Relaxed point defects in MnSc2O4 (Imma)

Each is one defect in a periodic cell, named by the atoms that it adds and removes. Nearby atoms may have rearranged, and its site needn't be the most stable one. Unless it was free, the lattice is the bulk crystal's, which may come from another functional.

One Sc vacancy (Mn16O64Sc31, net moment 1 μB), relaxed in r2SCAN:
111
Lattice="0 -12.3425 0 6.2825 -6.1713 -8.8373 0 12.3425 17.6747" pbc="T T T"
Sc 4.755 -13.911 -6.64
O 4.54 -7.474 -4.596
O 4.637 -13.884 -4.51
Mn 3.148 -12.34 -4.417
Mn 3.211 -9.23 -4.395
Mn 3.205 -3.114 -4.442
O 4.678 -10.758 -4.267
O 4.527 -4.866 -4.256
O 3.137 -12.227 -2.218
Sc 4.724 -10.791 -2.161
O 3.145 -9.379 -2.232
O 3.121 -6.049 -2.172
Sc 1.581 -4.644 -2.193
Sc 4.699 -4.617 -2.163
O 3.123 -3.188 -2.245
Sc 3.202 -7.728 -1.077
Sc 3.146 -1.537 -1.073
O 1.511 -10.787 -0.128
O 4.767 -4.669 -0.07
O 1.512 -4.603 -0.115
O 4.761 -10.814 -0.018
Mn 0 -9.219 0.004
Mn 0 -6.185 0.01
Mn 0 -12.276 0.074
O 4.823 -7.801 0.112
O 1.586 -7.66 0.061
O 4.768 -1.585 0.105
O 1.512 -1.531 0.057
Sc 3.081 -10.784 1.089
Sc 3.128 -4.649 1.065
O 0 -8.971 2.044
Sc 1.58 -1.557 2.146
O 3.148 -9.141 2.245
Sc 1.528 -7.74 2.197
Sc 4.696 -7.707 2.205
O 3.173 -6.277 2.235
O 0 -6.22 2.206
O 0 -2.987 2.192
O 3.149 -2.996 2.237
Sc 4.693 -1.554 2.19
O 3.169 -0.133 2.155
O 0 -0.243 2.292
Sc 0 -4.595 3.394
O 1.743 -1.302 4.241
O 4.69 -7.78 4.303
O 1.646 -7.713 4.327
O 4.56 -1.415 4.346
Mn 3.135 -6.168 4.42
Mn 3.072 -3.059 4.442
Sc 0 0.013 4.401
Mn 3.146 -0.004 4.412
Mn 3.078 3.057 4.396
O 4.652 -4.613 4.506
O 4.584 1.395 4.469
O 1.605 -4.587 4.571
O 1.756 1.305 4.582
Sc 0 -7.734 5.446
O 0 0.246 6.522
O 0 -6.094 6.65
O 3.146 -6.056 6.619
Sc 4.716 -4.618 6.616
O 3.138 -3.208 6.605
Sc 4.702 1.527 6.645
O 0 2.992 6.643
O 3.16 2.983 6.592
Sc 1.559 -4.62 6.677
O 3.162 0.122 6.665
Sc 1.584 1.554 6.675
O 0 -3.329 7.056
Sc 3.081 -1.556 7.76
Sc 3.137 4.634 7.764
O 4.771 -4.616 8.709
Mn 0 -0.083 8.732
O 4.771 1.569 8.723
O 1.522 -4.643 8.819
O 1.516 1.502 8.767
Mn 0 6.128 8.826
Mn 0 -3.186 8.891
O 1.46 -1.63 8.949
O 4.697 -1.489 8.898
Mn 0 3.045 8.862
O 1.515 4.586 8.942
O 4.771 4.64 8.894
Sc 3.202 -4.613 9.927
Sc 3.155 1.522 9.902
O 0 -3.063 10.881
Sc 1.587 -1.536 11.043
O 0 -0.146 11.032
Sc 1.59 4.618 11.027
Sc 4.703 4.615 10.984
O 3.114 6.038 10.992
O 3.135 -2.97 11.082
O 3.11 -0.106 11.072
O 0 3.217 11.108
O 3.134 3.175 11.074
O 0 6.044 11.062
Sc 0 1.509 12.198
Sc 0 7.675 12.181
O 1.593 -1.609 13.141
O 1.723 4.757 13.184
Mn 3.137 6.168 13.25
O 1.63 1.558 13.343
O 1.699 7.566 13.306
Sc 0 -1.535 14.323
Sc 0 4.661 14.289
O 0 3.014 15.427
O 0 9.101 15.403
O 0 0.134 15.464
Sc 1.567 1.553 15.454
O 0 6.275 15.456
Mn 0 9.265 17.649
